Relaxed structures from a DFT study of the gas-phase reaction Ru(chd)(CO)2 + Si(NH2)(OSiH3)3 → RuH(NHSi(OSiH3)3)(chd)(CO)2; second reactant: a molecular model of an amino group on oxide, surface modeled: silicon oxynitride, chd: 1,3-cyclohexadiene

They can include metastable forms and fragments. Learned potentials proposed many of the starting structures.

A free molecule (8 C, 19 H, 1 N, 5 O, 1 Ru and 4 Si atoms, singlet), relaxed in ωB97X-D3(BJ):
38
pbc="F F F"
Ru 0.923 0.85 1.309
C 0.209 2.88 1.216
H -0.171 3.335 2.133
C 1.624 2.853 0.938
H 2.34 3.291 1.635
C 2.01 2.095 -0.188
H 3.084 1.923 -0.315
C 1.184 2.093 -1.46
H 1.487 2.967 -2.063
H 1.435 1.202 -2.051
C -0.322 2.12 -1.16
H -0.802 3.007 -1.609
H -0.814 1.241 -1.594
C -0.6 2.142 0.327
H -1.644 1.988 0.615
C -0.407 -0.04 2.386
O -1.221 -0.481 3.046
C 2.447 -0.261 1.726
O 3.365 -0.899 1.928
H 1.278 1.349 2.789
N 0.636 -0.558 -0.283
H 1.482 -0.843 -0.754
Si -0.69 -1.554 -0.445
O -2.054 -0.704 -0.135
Si -3.584 -1.008 0.355
H -3.61 -1.949 1.502
H -4.388 -1.572 -0.761
H -4.181 0.288 0.774
O -0.756 -2.843 0.578
Si 0.454 -3.583 1.392
H -0.022 -4.914 1.843
H 0.849 -2.788 2.586
H 1.657 -3.754 0.534
O -0.777 -2.184 -1.961
Si -0.232 -1.561 -3.373
H 1.252 -1.444 -3.365
H -0.804 -0.211 -3.626
H -0.636 -2.473 -4.471

The reactants' complex (8 C, 19 H, 1 N, 5 O, 1 Ru and 4 Si atoms, singlet), relaxed in ωB97X-D3(BJ):
38
pbc="F F F"
Ru 1.055 0.59 0.454
C 1.795 1.122 2.406
H 1.46 0.557 3.28
C 1.012 2.2 1.881
H 0.087 2.522 2.369
C 1.483 2.733 0.637
H 0.812 3.437 0.135
C 2.971 2.995 0.448
H 3.174 3.146 -0.623
H 3.239 3.943 0.948
C 3.811 1.83 1.002
H 4.518 2.189 1.771
H 4.426 1.38 0.208
C 2.924 0.754 1.611
H 3.439 -0.168 1.9
C 0.788 -1.272 0.75
O 0.666 -2.392 0.952
C 1.922 0.389 -1.271
O 2.408 0.302 -2.298
N -2.585 0.386 -2.298
H -3.319 1.047 -2.098
H -2.356 0.357 -3.278
Si -2.338 -0.974 -1.314
O -0.988 -1.701 -1.864
Si -0.549 -3.261 -2.135
H -1.029 -3.695 -3.473
H 0.932 -3.326 -2.101
H -1.116 -4.159 -1.098
O -2.21 -0.502 0.238
Si -1.278 0.653 0.975
H -0.205 0.903 -0.544
H -1.923 1.982 0.774
H -1.418 0.36 2.43
O -3.537 -2.085 -1.331
Si -4.33 -2.874 -0.125
H -5.144 -3.945 -0.752
H -3.369 -3.48 0.83
H -5.226 -1.941 0.605
